Relaxed structures: Pnma LaYO3(110) on I-42d MgGeP2(100)

1 cell of LaYO3(110) on 1 of MgGeP2(100), with [001] along [010]; the film is strained by +1.4% and −2.1% in the plane and +0.5% along its normal. The learned potential PET-MAD placed the film on the substrate, for up to three pairs of terminations. DFT then relaxed up to 6 Å on each side of the interface, with the rest of the substrate held and the rest of the film rigid, and the same atoms of each slab alone.

The interface (14 Ge, 16 La, 14 Mg, 48 O, 28 P and 16 Y atoms), relaxed in r2SCAN+rVV10:
136
Lattice="5.7457 0 0 0 10.5878 0 0 0 53.76" pbc="T T F"
P 3.9 5.692 6.868
P 2.239 4.255 7.049
Ge 3.332 2.536 8.306
Ge 0.035 5.057 8.361
Mg 3.176 7.465 8.497
Mg 5.265 0.74 8.718
P 1.728 1.377 9.661
P 1.16 6.672 9.668
P 4.499 3.845 9.86
P 4.306 9.283 9.878
Mg 2.848 5.29 11.168
Ge 0.003 7.956 11.204
Ge 2.838 10.586 11.181
Mg 0.169 2.516 11.332
P 1.436 9.264 12.47
P 4.136 1.323 12.643
P 4.483 6.617 12.643
P 1.436 3.97 12.817
Mg 0 0 14.08
Ge 2.873 2.647 14.08
Ge 0 5.294 14.08
Mg 2.873 7.941 14.08
P 4.309 3.97 15.343
P 1.61 1.323 15.516
P 1.263 6.617 15.516
P 4.309 9.264 15.69
Ge 2.873 0 16.953
Mg 0 2.647 16.953
Mg 2.873 5.294 16.953
Ge 0 7.941 16.953
P 1.436 9.264 18.216
P 4.136 1.323 18.389
P 4.483 6.617 18.389
P 1.436 3.97 18.562
Mg 0 0 19.826
Ge 2.873 2.647 19.826
Ge 0 5.294 19.826
Mg 2.873 7.941 19.826
P 4.309 3.97 21.089
P 1.61 1.323 21.262
P 1.263 6.617 21.262
P 4.252 9.336 21.448
Mg 2.829 5.243 22.62
Ge 5.72 7.978 22.622
Ge 2.855 0.081 22.788
Mg 5.623 2.478 22.792
P 1.334 9.338 23.931
P 4.5 6.543 23.951
P 1.355 3.975 24.196
P 4.069 1.206 24.485
Mg 2.738 7.709 25.229
Ge 0.044 5.369 25.492
Ge 2.853 2.956 25.574
Mg 5.642 9.015 26.035
O 3.851 8.528 26.631
P 4.344 4.169 26.82
P 1.017 6.861 26.9
O 2.049 2.253 27.052
La 2.884 10.532 27.248
O 0.535 10.272 27.422
Y 0.23 1.884 28.235
Y 3.546 6.823 28.215
O 4.102 0.991 28.886
O 2.782 8.795 29.38
La 0.452 8.958 29.436
O 5.54 3.48 29.66
La 3.254 3.306 29.777
O 2.578 5.583 29.764
O 5.046 6.964 29.781
O 1.415 1.016 29.955
Y 0.534 5.306 30.648
Y 3.308 0.033 30.776
O 5.076 9.495 31.387
O 3.958 1.963 31.708
La 3.493 7.153 31.703
O 1.603 3.733 31.886
O 4.565 5.101 32.144
La 0.523 1.658 32.154
O 1.203 6.953 32.178
O 2.17 10.065 32.543
Y 3.327 3.564 33.22
Y 0.454 8.858 33.221
O 4.454 7.612 33.844
O 5.451 0.238 34.165
La 0.337 5.496 34.196
O 2.233 1.974 34.384
O 5.106 3.36 34.537
La 3.207 10.428 34.73
O 2.58 5.1 34.758
O 1.581 8.306 35.077
Y 0.454 1.772 35.703
Y 3.326 7.064 35.703
O 5.073 5.822 36.328
O 4.074 9.031 36.646
La 3.444 3.701 36.679
O 1.547 0.181 36.866
O 4.419 1.565 37.018
O 1.201 3.306 37.242
La 0.571 8.632 37.211
O 2.197 6.514 37.56
Y 0.454 5.272 38.187
Y 3.327 10.565 38.185
O 4.454 4.025 38.809
O 5.451 7.239 39.131
La 0.337 1.909 39.161
O 2.233 8.975 39.35
O 5.106 10.361 39.502
O 2.58 1.513 39.723
La 3.207 6.842 39.696
O 1.581 4.72 40.042
Y 3.326 3.478 40.668
Y 0.454 8.774 40.668
O 5.073 2.235 41.293
La 3.433 0.08 41.61
O 4.079 5.451 41.61
O 1.634 7.21 41.799
O 4.415 8.559 41.97
La 0.582 5.13 42.135
O 1.172 10.346 42.178
O 2.188 2.929 42.523
Y 0.449 1.716 43.085
Y 3.379 6.99 43.257
O 4.397 0.528 43.717
O 5.401 3.693 44.132
La 0.432 8.983 44.151
O 2.193 5.333 44.27
O 5.326 6.78 44.311
O 2.629 8.625 44.605
La 3.115 3.144 44.733
O 1.64 1.111 44.953
Y 0.489 5.156 45.475
Y 3.487 10.427 45.512
O 5.487 9.885 46.206
O 4.082 1.795 46.493
O 1.39 3.548 46.578
La 0.468 1.488 46.913

The strained slab of Pnma LaYO3(110) alone (16 La, 48 O and 16 Y atoms), relaxed in r2SCAN+rVV10:
80
Lattice="5.7457 0 0 0 10.5878 0 0 0 33.6" pbc="T T F"
La 3.322 0.233 6.898
O 4.288 8.754 7.16
O 1.163 10.558 7.211
O 2.611 2.457 7.541
Y 0.613 1.919 8.217
Y 3.38 7.163 8.258
O 4.527 0.651 8.822
La 0.246 9.203 9.02
O 5.508 3.724 9.118
O 2.468 5.563 9.451
O 5.074 7.002 9.469
La 3.314 3.347 9.614
O 2.555 8.669 9.563
O 1.531 1.187 9.999
Y 0.511 5.344 10.476
Y 3.316 0.017 10.669
O 5.074 9.425 11.223
O 4.038 1.974 11.572
La 3.454 7.191 11.598
O 1.546 3.769 11.765
O 4.501 5.097 11.911
La 0.554 1.653 12.127
O 1.205 6.881 12.116
O 2.207 10.057 12.471
Y 3.329 3.553 13.069
Y 0.456 8.848 13.07
O 4.456 7.601 13.693
O 5.453 0.227 14.014
La 0.339 5.485 14.045
O 2.235 1.963 14.233
O 5.108 3.349 14.386
O 2.582 5.089 14.607
La 3.209 10.418 14.579
O 1.583 8.296 14.926
Y 0.456 1.762 15.552
Y 3.328 7.053 15.552
O 5.075 5.811 16.177
La 3.446 3.69 16.528
O 4.076 9.02 16.495
O 1.549 0.17 16.715
O 4.421 1.554 16.867
O 1.203 3.295 17.091
La 0.573 8.621 17.06
O 2.199 6.504 17.409
Y 0.456 5.261 18.036
Y 3.329 10.554 18.034
O 4.456 4.015 18.658
La 0.339 1.898 19.01
O 5.453 7.228 18.98
O 2.235 8.964 19.199
O 5.108 10.35 19.351
La 3.209 6.831 19.545
O 2.582 1.503 19.572
O 1.583 4.709 19.891
Y 3.328 3.467 20.517
Y 0.456 8.763 20.517
O 5.075 2.225 21.142
La 3.435 0.069 21.459
O 4.081 5.441 21.459
O 1.636 7.199 21.648
O 4.417 8.548 21.819
La 0.584 5.119 21.984
O 1.174 10.335 22.027
O 2.19 2.919 22.372
Y 0.451 1.706 22.934
Y 3.381 6.98 23.106
O 4.399 0.518 23.566
O 5.403 3.682 23.981
La 0.434 8.973 24
O 2.196 5.323 24.119
O 5.328 6.769 24.16
O 2.631 8.614 24.454
La 3.117 3.133 24.582
O 1.642 1.101 24.802
Y 0.491 5.145 25.324
Y 3.49 10.417 25.361
O 5.489 9.874 26.055
O 4.084 1.785 26.342
O 1.392 3.538 26.427
La 0.47 1.477 26.762

The interface (14 Ge, 16 La, 14 Mg, 48 O, 28 P and 16 Y atoms), relaxed in r2SCAN+rVV10:
136
Lattice="5.7457 0 0 0 10.5878 0 0 0 53.76" pbc="T T F"
P 0.768 8.489 6.699
P 5 6.987 6.903
Mg 2.767 7.796 8.116
Ge 2.406 3.184 8.389
Mg 0.284 10.153 8.46
Ge 5.506 5.594 8.582
P 4.334 3.839 9.507
P 1.694 1.324 9.654
P 1.367 6.554 9.903
P 4.221 9.187 9.903
Mg 0.039 2.579 11.186
Ge 0.014 7.936 11.212
Ge 2.885 10.585 11.208
Mg 2.969 5.184 11.259
P 1.436 9.264 12.481
P 4.136 1.323 12.654
P 4.483 6.617 12.654
P 1.436 3.97 12.828
Mg 0 0 14.091
Ge 2.873 2.647 14.091
Ge 0 5.294 14.091
Mg 2.873 7.941 14.091
P 4.309 3.97 15.354
P 1.61 1.323 15.527
P 1.263 6.617 15.527
P 4.309 9.264 15.7
Ge 2.873 0 16.964
Mg 0 2.647 16.964
Mg 2.873 5.294 16.964
Ge 0 7.941 16.964
P 1.436 9.264 18.227
P 4.136 1.323 18.4
P 4.483 6.617 18.4
P 1.436 3.97 18.573
Mg 0 0 19.837
Ge 2.873 2.647 19.837
Ge 0 5.294 19.837
Mg 2.873 7.941 19.837
P 4.309 3.97 21.1
P 1.61 1.323 21.273
P 1.263 6.617 21.273
P 4.266 9.385 21.476
Mg 2.709 5.131 22.59
Mg 5.685 2.477 22.709
Ge 0.023 8.081 22.677
Ge 2.808 0.052 22.836
P 4.356 6.612 23.732
P 1.357 9.329 24.209
P 1.495 3.729 24.3
P 4.108 1.329 24.361
Ge 5.479 5.091 24.971
Ge 3.545 3.44 25.482
Mg 2.863 7.562 25.512
Mg 4.608 10.308 26.29
P 0.516 6.248 26.853
La 1.774 1.435 26.985
P 4.811 7.833 27.287
O 2.92 10.104 27.395
O 5.325 1.218 27.47
O 0.478 4.961 27.863
Y 4.52 3.446 28.484
Y 1.766 8.537 28.584
O 2.763 2.195 28.954
La 4.447 0.029 29.498
O 3.76 5.13 29.583
O 0.995 10.211 29.831
La 1.567 4.926 30.124
O 0.899 7.16 30.061
O 3.336 8.604 30.073
O 5.663 2.753 30.185
Y 4.55 6.87 30.8
Y 1.674 1.539 30.927
O 3.574 0.649 31.569
O 2.354 3.468 31.916
La 1.741 8.672 31.957
O 5.643 5.251 32.081
O 2.846 6.562 32.27
La 4.617 3.104 32.419
O 5.228 8.398 32.458
O 0.593 0.928 32.758
Y 1.665 5.06 33.422
Y 4.537 10.355 33.423
O 2.791 9.108 34.045
O 3.788 1.734 34.367
La 4.42 6.992 34.398
O 0.57 3.47 34.586
O 3.443 4.856 34.738
La 1.544 1.337 34.932
O 0.917 6.596 34.96
O 5.664 9.803 35.278
Y 4.536 3.268 35.904
Y 1.663 8.56 35.905
O 3.41 7.318 36.529
O 2.411 10.527 36.847
La 1.781 5.197 36.88
O 5.63 1.677 37.068
O 2.756 3.061 37.22
O 5.284 4.802 37.444
La 4.654 10.128 37.412
O 0.534 8.01 37.762
Y 1.665 1.473 38.387
Y 4.537 6.768 38.388
O 2.791 5.521 39.01
O 3.788 8.735 39.332
La 4.42 3.405 39.363
O 0.57 10.471 39.551
O 3.443 1.269 39.704
O 0.917 3.009 39.925
La 1.544 8.338 39.897
O 5.664 6.216 40.244
Y 1.663 4.974 40.87
Y 4.536 10.27 40.87
O 3.41 3.732 41.494
La 1.77 1.576 41.812
O 2.416 6.948 41.812
O 5.717 8.706 42.001
O 2.752 10.055 42.171
La 4.665 6.626 42.336
O 5.255 1.254 42.38
O 0.525 4.426 42.725
Y 4.532 3.212 43.287
Y 1.716 8.487 43.459
O 2.734 2.025 43.919
O 3.738 5.189 44.333
La 4.515 10.48 44.353
O 0.53 6.829 44.472
O 3.663 8.276 44.513
O 0.966 10.121 44.807
La 1.452 4.64 44.935
O 5.723 2.608 45.155
Y 1.825 1.336 45.713
Y 4.572 6.652 45.676
O 3.824 0.793 46.408
O 2.419 3.292 46.694
O 5.473 5.045 46.78
La 4.551 2.984 47.114
